Relaxed structures: P63/mmc AuSn(10-11) on Fm-3m SrS(100)

3 cells of AuSn(10-11) on 5 of SrS(100), with [01-1-1] along [01-3]; the film is strained by +3.6% and +0.1% in the plane and −2.2% along its normal. The learned potential PET-MAD placed the film on the substrate, for up to three pairs of terminations. DFT then relaxed up to 6 Å on each side of the interface, with the rest of the substrate held and the rest of the film rigid, and the same atoms of each slab alone.

The interface (24 Au, 30 S, 24 Sn and 30 Sr atoms), relaxed in r2SCAN+rVV10:
108
Lattice="4.2603 8.5205 0 -8.5205 4.2603 0 0 0 40.96" pbc="T T F"
Sr -2.126 2.133 6.612
S -8.517 4.264 6.566
S -4.257 4.264 6.566
S 0.004 4.264 6.566
Sr -6.387 6.393 6.612
Sr -2.126 6.393 6.612
Sr 2.134 6.393 6.612
S -4.257 8.524 6.566
S 0.004 8.524 6.566
Sr -2.126 10.653 6.612
S -2.127 2.134 9.569
Sr -8.516 4.264 9.554
Sr -4.255 4.264 9.554
Sr 0.005 4.264 9.554
S -6.387 6.395 9.569
S -2.127 6.395 9.569
S 2.133 6.395 9.569
Sr -4.255 8.524 9.554
Sr 0.005 8.524 9.554
S -2.127 10.655 9.569
S 0 0 12.576
Sr -2.13 2.13 12.576
S -4.26 4.26 12.576
S 0 4.26 12.576
Sr -6.39 6.39 12.576
Sr -2.13 6.39 12.576
Sr 2.13 6.39 12.576
S -4.26 8.521 12.576
S 0 8.521 12.576
Sr -2.13 10.651 12.576
Sr 0 0 15.588
S -2.13 2.13 15.588
Sr -4.26 4.26 15.588
Sr 0 4.26 15.588
S -6.39 6.39 15.588
S -2.13 6.39 15.588
S 2.13 6.39 15.588
Sr -4.26 8.521 15.588
Sr 0 8.521 15.588
S -2.13 10.651 15.588
Sr -2.138 2.123 18.609
S 0.009 4.248 18.606
S -8.512 4.266 18.634
S -4.27 4.263 18.624
Sr -6.389 6.377 18.571
Sr -2.122 6.385 18.558
Sr 2.116 6.409 18.599
S -4.268 8.517 18.584
S -0.02 8.528 18.624
Sr -2.136 10.654 18.579
S -2.136 2.142 21.544
S -2.152 6.415 21.463
S 2.094 6.392 21.532
S -2.175 10.67 21.538
Sr 0.009 4.238 21.619
S -6.339 6.372 21.577
Sr -4.307 8.563 21.557
Sr -4.19 4.228 21.688
Sr 0.019 8.524 21.717
Sr 4.167 8.522 21.717
Au -1.572 6.006 23.867
Au -2.74 10.124 23.937
Sn -6.002 6.611 24.236
Au 0.08 1.608 24.737
Sn 0.85 6.546 24.887
Au -5.341 9.167 24.93
Au -3.964 5.028 25.035
Au 1.826 9.155 25.121
Sn -0.437 10.821 25.122
Sn -1.554 3.652 25.285
Sn -2.879 7.83 25.422
Sn -4.344 11.773 25.398
Au -6.06 4.273 26.72
Au 1.043 4.34 26.695
Au -0.306 8.521 26.826
Sn -5.101 9.323 27.944
Sn -3.684 5.11 27.972
Sn 2.108 9.378 28.028
Au -1.265 3.577 28.094
Au -4.065 12.006 28.144
Au -2.675 7.824 28.18
Sn -7.331 6.254 28.347
Sn -0.241 6.229 28.402
Sn -1.618 10.496 28.394
Au -3.45 2.793 29.704
Au -4.87 7.053 29.704
Au 2.231 7.053 29.704
Sn -1.058 3.577 31.105
Sn -2.478 7.838 31.105
Sn -3.898 12.098 31.105
Au -7.135 6.292 31.231
Au -0.034 6.292 31.231
Au -1.454 10.552 31.231
Sn -4.699 4.742 31.379
Sn -6.119 9.002 31.379
Sn 0.982 9.002 31.379
Au -0.882 1.267 32.814
Au -2.303 5.527 32.814
Au -3.723 9.787 32.814
Sn -6.992 6.307 34.117
Sn 0.109 6.307 34.117
Sn -1.311 10.567 34.117
Au -4.804 4.673 34.158
Au 2.297 4.673 34.158
Au 0.877 8.933 34.158
Sn -2.347 3.141 34.414
Sn -3.767 7.402 34.414
Sn 3.333 7.402 34.414

The strained slab of P63/mmc AuSn(10-11) alone (24 Au and 24 Sn atoms), relaxed in r2SCAN+rVV10:
48
Lattice="4.2603 8.5205 0 -8.5205 4.2603 0 0 0 24" pbc="T T F"
Au 0.003 1.592 6.958
Au -1.417 5.852 6.958
Au -2.837 10.112 6.958
Sn -4.684 2.396 7.506
Sn -6.104 6.657 7.506
Sn 0.996 6.657 7.506
Au -3.892 5.027 7.858
Au -5.312 9.287 7.858
Au 1.789 9.287 7.858
Sn -1.548 3.442 8.112
Sn -2.969 7.702 8.112
Sn -4.389 11.962 8.112
Au -6.083 4.299 9.376
Au 1.017 4.299 9.376
Au -0.403 8.559 9.376
Sn -3.677 5.104 10.744
Sn -5.097 9.364 10.744
Sn 2.003 9.364 10.744
Au -1.238 3.549 10.882
Au -2.658 7.809 10.882
Au -4.079 12.069 10.882
Sn -7.303 6.26 11.03
Sn -0.203 6.26 11.03
Sn -1.623 10.52 11.03
Au -3.472 2.807 12.418
Au -4.892 7.067 12.418
Au 2.208 7.067 12.418
Sn -1.081 3.592 13.819
Sn -2.501 7.852 13.819
Sn -3.921 12.112 13.819
Au -7.157 6.306 13.946
Au -0.057 6.306 13.946
Au -1.477 10.567 13.946
Sn -4.721 4.756 14.094
Sn -6.141 9.016 14.094
Sn 0.959 9.016 14.094
Au -0.905 1.281 15.528
Au -2.325 5.542 15.528
Au -3.745 9.802 15.528
Sn -7.014 6.321 16.831
Sn 0.087 6.321 16.831
Sn -1.334 10.582 16.831
Au -4.826 4.687 16.872
Au 2.274 4.687 16.872
Au 0.854 8.948 16.872
Sn -2.369 3.156 17.128
Sn -3.789 7.416 17.128
Sn 3.311 7.416 17.128

The interface (24 Au, 30 S, 24 Sn and 30 Sr atoms), relaxed in r2SCAN+rVV10:
108
Lattice="4.2603 8.5205 0 -8.5205 4.2603 0 0 0 43.2" pbc="T T F"
S -8.517 4.264 7.52
S -4.257 4.264 7.52
S 0.004 4.264 7.52
S -4.257 8.524 7.52
S 0.004 8.524 7.52
Sr -2.126 2.133 7.566
Sr -6.387 6.393 7.566
Sr -2.126 6.393 7.566
Sr 2.134 6.393 7.566
Sr -2.126 10.653 7.566
S -2.127 2.134 10.523
Sr -8.516 4.264 10.508
Sr -4.255 4.264 10.508
Sr 0.005 4.264 10.508
S -6.387 6.395 10.523
S -2.127 6.395 10.523
S 2.133 6.395 10.523
Sr -4.255 8.524 10.508
Sr 0.005 8.524 10.508
S -2.127 10.655 10.523
S 0 0 13.53
Sr -2.13 2.13 13.53
S -4.26 4.26 13.53
S 0 4.26 13.53
Sr -6.39 6.39 13.53
Sr -2.13 6.39 13.53
Sr 2.13 6.39 13.53
S -4.26 8.521 13.53
S 0 8.521 13.53
Sr -2.13 10.651 13.53
Sr 0 0 16.542
S -2.13 2.13 16.542
Sr -4.26 4.26 16.542
Sr 0 4.26 16.542
S -6.39 6.39 16.542
S -2.13 6.39 16.542
S 2.13 6.39 16.542
Sr -4.26 8.521 16.542
Sr 0 8.521 16.542
S -2.13 10.651 16.542
S 0.01 0.04 19.546
Sr -6.383 6.418 19.55
Sr -2.131 6.411 19.529
Sr 2.136 6.419 19.546
S -4.258 8.533 19.549
Sr -2.122 10.665 19.515
Sr -2.126 2.139 19.563
S -4.246 4.28 19.576
S -0.008 4.273 19.553
S 0.005 8.537 19.565
S -2.102 10.681 22.402
S -2.177 6.404 22.508
S 2.129 6.462 22.475
S -2.099 2.156 22.64
Sr -8.467 4.234 22.557
Sr -4.306 4.265 22.592
Sr 0.041 4.362 22.552
S -6.368 6.484 22.564
Sr -4.245 8.611 22.567
Sr -0.028 8.572 22.62
Sn -2.563 6.13 25.282
Sn -1.45 1.907 25.358
Sn -6.575 6.981 25.432
Sn -4.382 10.397 25.521
Au -0.222 4.43 25.729
Au -7.616 4.49 25.73
Au -1.724 8.749 25.717
Sn -5.374 2.876 25.756
Sn 0.534 7.082 25.801
Au -2.932 3.736 26.919
Au -4.348 7.941 26.873
Au 2.776 8.013 27.201
Sn -0.606 4.522 28.483
Sn -7.604 4.571 28.513
Sn -2.044 8.808 28.467
Au -5.156 3.02 28.613
Au -6.555 7.276 28.615
Au 0.459 7.255 28.628
Sn -4.112 5.718 28.72
Sn -2.754 1.474 28.808
Sn -5.526 9.914 28.773
Au -0.306 2.267 30.163
Au -1.726 6.528 30.163
Au -3.146 10.788 30.163
Sn -4.983 3.068 31.498
Sn -6.403 7.328 31.498
Sn 0.697 7.328 31.498
Au -2.537 1.523 31.7
Au -3.957 5.784 31.7
Au -5.377 10.044 31.7
Sn -1.557 4.217 31.834
Sn -2.977 8.477 31.834
Sn 4.124 8.477 31.834
Au -6.248 5.011 33.144
Au 0.852 5.011 33.144
Au -0.568 9.271 33.144
Sn -2.279 1.586 34.478
Sn -3.699 5.846 34.478
Sn -5.119 10.106 34.478
Au -8.432 4.271 34.726
Au -1.331 4.271 34.726
Au -2.751 8.532 34.726
Sn 0.929 2.664 34.965
Sn -0.491 6.924 34.965
Sn -1.911 11.184 34.965
Au -3.789 3.448 35.736
Au -5.209 7.708 35.736
Au 1.892 7.708 35.736

The strained slab of P63/mmc AuSn(10-11) alone (24 Au and 24 Sn atoms), relaxed in r2SCAN+rVV10:
48
Lattice="4.2603 8.5205 0 -8.5205 4.2603 0 0 0 24" pbc="T T F"
Sn -1.502 2.028 6.786
Sn -2.924 6.289 6.786
Sn -4.345 10.549 6.786
Au -7.527 4.702 7.137
Au -0.424 4.703 7.137
Au -1.846 8.962 7.137
Sn -5.359 3.06 7.179
Sn -6.777 7.319 7.179
Sn 0.322 7.321 7.178
Au -2.983 3.922 8.381
Au -4.403 8.184 8.385
Au 2.697 8.183 8.386
Sn -7.745 4.738 9.878
Sn -0.646 4.737 9.878
Sn -2.065 8.998 9.878
Au -5.231 3.182 10.023
Au -6.652 7.442 10.022
Au 0.447 7.442 10.022
Sn -2.738 1.643 10.127
Sn -4.157 5.902 10.126
Sn 2.942 5.902 10.128
Au -0.372 2.476 11.567
Au -1.792 6.736 11.567
Au -3.212 10.996 11.567
Sn -5.05 3.276 12.902
Sn -6.47 7.536 12.902
Sn 0.631 7.536 12.902
Au -2.604 1.732 13.104
Au -4.024 5.992 13.104
Au -5.444 10.252 13.104
Sn -0.203 0.165 13.238
Sn -1.623 4.425 13.238
Sn -3.043 8.685 13.238
Au -6.314 5.22 14.547
Au 0.786 5.22 14.547
Au -0.634 9.48 14.547
Sn -2.345 1.794 15.882
Sn -3.765 6.054 15.882
Sn -5.186 10.315 15.882
Au 0.022 0.22 16.13
Au -1.398 4.48 16.13
Au -2.818 8.74 16.13
Sn 0.863 2.872 16.368
Sn -0.557 7.132 16.368
Sn -1.977 11.392 16.368
Au -3.855 3.656 17.14
Au -5.275 7.917 17.14
Au 1.825 7.917 17.14
